Relaxed point defects in K2PtTe2 (Immm)

Each is one defect in a periodic cell, named by the atoms that it adds and removes. Nearby atoms may have rearranged, and its site needn't be the most stable one. Unless it was free, the lattice is the bulk crystal's, which may come from another functional.

One K vacancy (K37Pt19Te38, charge -1), relaxed in r2SCAN+rVV10:
94
Lattice="13.888 3.931 -5.0906 11.904 0 10.1811 -3.968 -15.7241 0" pbc="T T T"
K 5.971 -7.868 -3.012
K 9.96 -7.926 -2.998
K 9.929 0.019 -3.006
K 13.924 0.07 -2.994
K 4.042 -11.792 -2.086
K 8.247 -11.794 -2.123
K 7.928 -3.938 -2.08
K 11.898 -3.93 -2.089
Pt 3.969 0.005 -0.061
Te -1.993 -13.994 -0.013
Te 1.988 -13.952 -0.036
Te -1.988 -9.628 -0.009
Te 1.975 -9.632 -0.017
Te 5.969 -9.618 -0.02
Te 9.911 -9.571 0.023
Te 13.871 -9.574 0.024
Pt -0.006 -7.869 -0.013
Pt 3.966 -7.876 -0.014
Pt 7.922 -7.827 0.017
Pt 11.892 -7.818 0.026
Pt 15.87 -7.841 0.011
Te 1.98 -6.118 -0.006
Te 5.909 -6.083 -0.007
Te 9.898 -6.072 0.001
Te 13.893 -6.08 -0.001
Te 9.901 -1.765 -0.014
Te 13.875 -1.785 -0.009
Te 17.865 -1.786 -0.008
Te 1.975 -1.721 -0.007
Te 5.964 -1.748 -0.028
Pt 7.938 0.015 -0.023
Pt 11.903 -0.022 0.014
Pt 15.868 -0.042 0.025
Te 13.894 1.718 0.024
Te 17.845 1.715 0.032
Te 9.941 1.762 -0.02
K 11.892 -11.787 1.975
K -0.037 -11.855 2.093
K 3.959 -11.806 2.061
K 7.947 -11.805 2.056
K 15.839 -11.78 2.067
K 3.914 -3.857 2.094
K 7.901 -3.918 2.084
K 11.889 -3.921 2.082
K 15.882 -3.934 2.078
K 19.847 -3.934 2.078
K 1.986 -7.869 2.992
K 5.961 -7.855 2.986
K 17.848 -7.867 2.987
K 9.915 -7.845 3.008
K 13.87 -7.841 3.011
K 5.62 0.006 2.963
K 9.83 0.003 2.981
K 13.873 -0.018 2.999
K 17.857 -0.015 3.008
K 21.806 0.01 3.002
Te 11.9 -13.545 5.04
Te 3.941 -13.558 5.063
Te 7.925 -13.563 5.065
Pt 5.938 -11.809 5.072
Pt 9.908 -11.801 5.065
Pt 13.876 -11.784 5.073
Pt 17.847 -11.784 5.07
Te 7.921 -10.051 5.085
Te 3.983 -10.026 5.075
Te 11.885 -10.04 5.058
Te 15.859 -10.026 5.084
Te 19.821 -10.023 5.06
Te 7.955 -5.699 5.092
Te 11.903 -5.667 5.103
Te 15.876 -5.681 5.098
Te 19.851 -5.695 5.087
Pt 5.949 -3.956 5.117
Pt 9.91 -3.918 5.091
Pt 13.891 -3.92 5.092
Pt 17.866 -3.933 5.093
Pt 21.827 -3.932 5.088
Te 7.909 -2.171 5.08
Te 11.896 -2.164 5.086
Te 15.882 -2.173 5.087
Te 19.848 -2.174 5.095
Te 23.81 -2.172 5.083
Te 19.828 2.186 5.081
Te 23.785 2.177 5.065
K 9.92 -7.871 7.166
K 13.879 -7.869 7.163
K 9.912 0.012 7.159
K 13.886 0.011 7.162
K 17.841 0.016 7.167
K 7.941 -11.826 8.091
K 11.896 -11.829 8.076
K 11.908 -3.89 8.108
K 15.852 -3.894 8.112
Pt 11.887 0.006 10.121
